Relaxed surfaces of InSc2AgAu2O6 (C2/m)

Miller indices refer to the conventional cell with roughly a = 5.6 Å, b = 9.7 Å, c = 6.5 Å, beta = 106.9°. A slab's termination, or an adsorbate's site, needn't be the most stable one. Unless it was free, the lattice is the bulk crystal's, which may come from another functional.

A (13-1) slab (4 Ag, 8 Au, 4 In, 24 O and 8 Sc atoms), relaxed in r2SCAN:
48
Lattice="7.232 0 0 2.8515 8.7153 0 0 0 24.233" pbc="T T F"
O 2.475 4.923 7.498
O 3.865 1.902 7.579
O 8.181 7.754 7.662
Au 2.112 1.053 8.105
Sc 5.547 0.971 8.202
In 4.131 3.901 8.151
Ag 7.935 4.001 8.2
Sc 2.632 6.783 8.178
Au 6.442 6.884 8.204
O 0.337 0.161 8.542
O 6.076 3.053 8.622
O 4.664 6.016 8.667
O 5.416 0.933 10.204
O 2.461 6.65 10.208
O 3.927 3.807 10.312
In 0.067 0.039 10.726
Sc 5.833 2.934 10.714
Sc 4.389 5.847 10.765
Au 7.941 5.791 10.796
Ag 6.488 8.712 10.844
Au 2.167 2.94 10.863
O 7.642 2.072 11.414
O 6.196 4.916 11.35
O 4.68 7.796 11.406
O 5.362 2.649 12.819
O 3.944 5.64 12.827
O 9.66 8.521 12.883
Au 3.604 1.781 13.37
Ag 2.135 4.725 13.389
Au 7.914 7.646 13.437
Sc 7.171 1.787 13.519
In 5.704 4.682 13.507
Sc 4.234 7.59 13.468
O 1.845 0.915 13.921
O 7.588 3.788 14.029
O 6.162 6.786 14.025
O 6.928 1.668 15.611
O 3.959 7.421 15.566
O 5.435 4.56 15.691
Ag 5.069 0.72 16.033
Sc 7.457 3.75 16.031
Au 2.181 6.552 16.029
In 1.641 0.821 16.082
Au 3.66 3.668 16.128
Sc 5.992 6.653 16.055
O 7.674 5.683 16.571
O 1.907 2.819 16.654
O 6.148 8.513 16.735

A (100) slab (4 Ag, 8 Au, 4 In, 24 O and 8 Sc atoms), relaxed in r2SCAN:
48
Lattice="6.4651 0 0 0 9.7449 0 0 0 24.1958" pbc="T T F"
O 1.279 4.872 7.548
O 1.337 1.661 7.566
O 1.337 8.084 7.566
In 0.214 0 8.121
Au 3.286 1.644 8.119
Au 3.286 8.101 8.119
Sc 0.282 3.289 8.182
Ag 3.268 4.872 8.194
Sc 0.282 6.456 8.182
O 5.276 1.665 8.574
O 5.336 4.872 8.607
O 5.276 8.08 8.574
O 0.354 0 10.245
O 0.461 3.195 10.219
O 0.461 6.55 10.219
Sc 5.561 1.592 10.706
In 5.587 4.872 10.736
Sc 5.561 8.153 10.706
Au 2.413 3.209 10.803
Au 2.413 6.535 10.803
Ag 2.366 0 10.855
O 4.405 0 11.356
O 4.359 3.205 11.384
O 4.359 6.54 11.384
O 6.108 1.668 12.812
O 6.063 4.872 12.84
O 6.108 8.077 12.812
Ag 1.636 4.872 13.341
Au 1.589 1.663 13.393
Au 1.589 8.082 13.393
In 4.88 0 13.46
Sc 4.906 3.28 13.49
Sc 4.906 6.465 13.49
O 3.541 1.678 13.977
O 3.648 4.872 13.95
O 3.541 8.067 13.977
O 5.131 0 15.589
O 5.191 3.207 15.622
O 5.191 6.538 15.622
Ag 0.734 0 16.002
Sc 3.72 1.584 16.014
Sc 3.72 8.161 16.014
Au 0.716 3.228 16.077
In 3.789 4.872 16.074
Au 0.716 6.517 16.077
O 2.723 0 16.648
O 2.665 3.212 16.63
O 2.665 6.533 16.63
